Relaxed structures from a DFT study of SiHCH3 adsorbed on Co(0001)

They can include metastable forms and reference structures, such as a clean host or a free molecule. Learned potentials proposed many of the starting structures, and made any amorphous part.

A slab (CCo64H4Si, net moment 102.7 μB), relaxed in rev-vdW-DF2 with the first 32 atoms held:
70
Lattice="9.913 0 0 -4.9565 8.5849 0 0 0 22.5" pbc="T T F"
Co 0 1.431 6
Co 2.478 1.431 6
Co 4.957 1.431 6
Co 7.435 1.431 6
Co -1.239 3.577 6
Co 1.239 3.577 6
Co 3.717 3.577 6
Co 6.196 3.577 6
Co -2.478 5.723 6
Co 0 5.723 6
Co 2.478 5.723 6
Co 4.957 5.723 6
Co -3.717 7.87 6
Co -1.239 7.87 6
Co 1.239 7.87 6
Co 3.717 7.87 6
Co 1.239 0.715 8.001
Co 3.717 0.715 8.001
Co 6.196 0.715 8.001
Co 8.674 0.715 8.001
Co 0 2.862 8.001
Co 2.478 2.862 8.001
Co 4.957 2.862 8.001
Co 7.435 2.862 8.001
Co -1.239 5.008 8.001
Co 1.239 5.008 8.001
Co 3.717 5.008 8.001
Co 6.196 5.008 8.001
Co -2.478 7.154 8.001
Co 0 7.154 8.001
Co 2.478 7.154 8.001
Co 4.957 7.154 8.001
Co 0.003 1.421 10.019
Co 2.483 1.429 10.039
Co 4.961 1.428 10.039
Co 7.439 1.431 10.043
Co -1.233 3.582 10.046
Co 1.242 3.575 10.031
Co 3.722 3.574 10.039
Co 6.198 3.574 10.039
Co -2.474 5.721 10.03
Co -0.002 5.716 10.046
Co 2.488 5.726 10.019
Co 4.962 5.721 10.044
Co -3.713 7.866 10.044
Co -1.235 7.869 10.039
Co 1.241 7.866 10.043
Co 3.72 7.868 10.041
Co 1.24 0.72 11.979
Co 3.718 0.719 11.978
Co 6.196 0.716 11.979
Co 8.676 0.717 11.981
Co 0.007 2.817 11.988
Co 7.435 2.847 11.991
Co 2.471 2.866 11.993
Co 4.954 2.86 11.978
Co -1.293 5.04 12.045
Co 1.282 5.024 11.988
Co 3.714 5.005 11.979
Co 6.181 5.006 11.978
Co -2.484 7.168 11.978
Co 0.013 7.161 11.991
Co 2.478 7.152 11.981
Co 4.954 7.156 11.985
H -1.56 5.196 13.581
Si -0.001 4.294 13.686
C 0.097 4.239 15.555
H 1.003 3.699 15.863
H -0.784 3.723 15.963
H 0.133 5.26 15.961

A slab (CCo64H4Si, net moment 102.5 μB), relaxed in rev-vdW-DF2 with the first 32 atoms held:
70
Lattice="9.913 0 0 -4.9565 8.5849 0 0 0 22.5" pbc="T T F"
Co 0 1.431 6
Co 2.478 1.431 6
Co 4.957 1.431 6
Co 7.435 1.431 6
Co -1.239 3.577 6
Co 1.239 3.577 6
Co 3.717 3.577 6
Co 6.196 3.577 6
Co -2.478 5.723 6
Co 0 5.723 6
Co 2.478 5.723 6
Co 4.957 5.723 6
Co -3.717 7.87 6
Co -1.239 7.87 6
Co 1.239 7.87 6
Co 3.717 7.87 6
Co 1.239 0.715 8.001
Co 3.717 0.715 8.001
Co 6.196 0.715 8.001
Co 8.674 0.715 8.001
Co 0 2.862 8.001
Co 2.478 2.862 8.001
Co 4.957 2.862 8.001
Co 7.435 2.862 8.001
Co -1.239 5.008 8.001
Co 1.239 5.008 8.001
Co 3.717 5.008 8.001
Co 6.196 5.008 8.001
Co -2.478 7.154 8.001
Co 0 7.154 8.001
Co 2.478 7.154 8.001
Co 4.957 7.154 8.001
Co 0.007 1.424 10.037
Co 2.484 1.43 10.046
Co 4.961 1.43 10.048
Co 7.437 1.424 10.037
Co -1.235 3.574 10.041
Co 1.241 3.573 10.042
Co 6.202 3.573 10.044
Co -2.476 5.722 10.038
Co 0.007 5.723 10.039
Co 2.491 5.714 10.026
Co 4.954 5.713 10.025
Co -3.711 7.873 10.024
Co -1.234 7.867 10.037
Co 1.243 7.873 10.026
Co 3.722 3.574 10.051
Co 3.722 7.871 10.051
Co 1.253 0.707 11.984
Co 3.72 0.712 11.985
Co 6.187 0.708 11.983
Co 8.677 0.803 12.036
Co 0.014 2.878 11.982
Co 2.481 2.866 11.986
Co 4.958 2.866 11.988
Co 7.426 2.877 11.984
Co -1.236 5.015 11.976
Co 1.245 5.014 11.978
Co 3.719 5.019 11.996
Co 6.195 5.013 11.98
Co 2.427 7.123 11.994
Co 5.014 7.123 11.989
Co -2.475 7.154 11.979
Co 0.003 7.154 11.98
H 8.676 1.2 13.53
Si 3.729 7.899 13.654
C 3.723 7.83 15.525
H 3.733 6.782 15.857
H 2.822 8.322 15.919
H 4.612 8.34 15.923

A slab (CCo64H4Si, net moment 102.7 μB), relaxed in rev-vdW-DF2 with the first 32 atoms held:
70
Lattice="9.913 0 0 -4.9565 8.5849 0 0 0 22.5" pbc="T T F"
Co 0 1.431 6
Co 2.478 1.431 6
Co 4.957 1.431 6
Co 7.435 1.431 6
Co -1.239 3.577 6
Co 1.239 3.577 6
Co 3.717 3.577 6
Co 6.196 3.577 6
Co -2.478 5.723 6
Co 0 5.723 6
Co 2.478 5.723 6
Co 4.957 5.723 6
Co -3.717 7.87 6
Co -1.239 7.87 6
Co 1.239 7.87 6
Co 3.717 7.87 6
Co 1.239 0.715 8.001
Co 3.717 0.715 8.001
Co 6.196 0.715 8.001
Co 8.674 0.715 8.001
Co 0 2.862 8.001
Co 2.478 2.862 8.001
Co 4.957 2.862 8.001
Co 7.435 2.862 8.001
Co -1.239 5.008 8.001
Co 1.239 5.008 8.001
Co 3.717 5.008 8.001
Co 6.196 5.008 8.001
Co -2.478 7.154 8.001
Co 0 7.154 8.001
Co 2.478 7.154 8.001
Co 4.957 7.154 8.001
Co 0.004 1.429 10.03
Co 2.477 1.423 10.046
Co 4.966 1.433 10.019
Co 7.44 1.429 10.044
Co -1.235 3.574 10.044
Co 1.243 3.576 10.039
Co 3.719 3.573 10.043
Co 6.198 3.576 10.041
Co -2.476 5.713 10.019
Co 0.005 5.721 10.039
Co 2.482 5.721 10.039
Co 4.961 5.723 10.043
Co -3.712 7.875 10.046
Co -1.236 7.868 10.032
Co 1.243 7.867 10.039
Co 3.72 7.866 10.039
Co 1.184 0.747 12.043
Co 3.758 0.731 11.989
Co 6.191 0.713 11.979
Co 8.658 0.714 11.978
Co -0.006 2.876 11.978
Co 2.491 2.868 11.991
Co 4.956 2.859 11.981
Co 7.432 2.863 11.985
Co -1.239 5.013 11.979
Co 1.239 5.011 11.978
Co 3.717 5.008 11.979
Co 6.197 5.009 11.981
Co -2.472 7.11 11.988
Co 4.957 7.14 11.991
Co -0.007 7.158 11.993
Co 2.475 7.152 11.978
H 0.915 0.903 13.579
Si 2.475 0.001 13.686
C -2.392 8.526 15.555
H -1.48 7.998 15.865
H 2.583 0.961 15.966
H -3.268 7.995 15.957

A slab (CCo64H4Si, net moment 102.8 μB), relaxed in rev-vdW-DF2 with the first 32 atoms held:
70
Lattice="9.913 0 0 -4.9565 8.5849 0 0 0 22.5" pbc="T T F"
Co 0 1.431 6
Co 2.478 1.431 6
Co 4.957 1.431 6
Co 7.435 1.431 6
Co -1.239 3.577 6
Co 1.239 3.577 6
Co 3.717 3.577 6
Co 6.196 3.577 6
Co -2.478 5.723 6
Co 0 5.723 6
Co 2.478 5.723 6
Co 4.957 5.723 6
Co -3.717 7.87 6
Co -1.239 7.87 6
Co 1.239 7.87 6
Co 3.717 7.87 6
Co 1.239 0.715 8.001
Co 3.717 0.715 8.001
Co 6.196 0.715 8.001
Co 8.674 0.715 8.001
Co 0 2.862 8.001
Co 2.478 2.862 8.001
Co 4.957 2.862 8.001
Co 7.435 2.862 8.001
Co -1.239 5.008 8.001
Co 1.239 5.008 8.001
Co 3.717 5.008 8.001
Co 6.196 5.008 8.001
Co -2.478 7.154 8.001
Co 0 7.154 8.001
Co 2.478 7.154 8.001
Co 4.957 7.154 8.001
Co 0.006 1.428 10.04
Co 2.482 1.428 10.04
Co 4.962 1.429 10.041
Co 7.44 1.428 10.044
Co -1.232 3.572 10.039
Co 1.245 3.574 10.04
Co 3.721 3.574 10.04
Co 6.202 3.573 10.028
Co -2.48 5.718 10.047
Co 0.004 5.72 10.044
Co 2.486 5.72 10.045
Co 4.968 5.718 10.047
Co -3.713 7.865 10.034
Co -1.227 7.867 10.02
Co 1.244 7.865 10.042
Co 3.716 7.867 10.02
Co 1.243 0.705 11.996
Co 3.715 0.709 11.977
Co 6.199 0.708 11.984
Co 8.681 0.709 11.979
Co 4.95 2.846 11.977
Co 7.448 2.846 11.979
Co 0.006 2.855 11.979
Co 2.479 2.856 11.979
Co 6.199 4.938 12.044
Co -1.224 5.012 11.99
Co 1.242 5.003 11.981
Co 3.709 5.013 11.994
Co -2.442 7.18 11.993
Co 0.001 7.152 11.983
Co 2.483 7.152 11.983
Co 4.925 7.179 11.99
H 6.216 4.607 13.572
Si 6.192 6.422 13.686
C -3.71 6.522 15.556
H -3.705 7.575 15.87
H -2.815 6.024 15.955
H 5.308 6.031 15.964
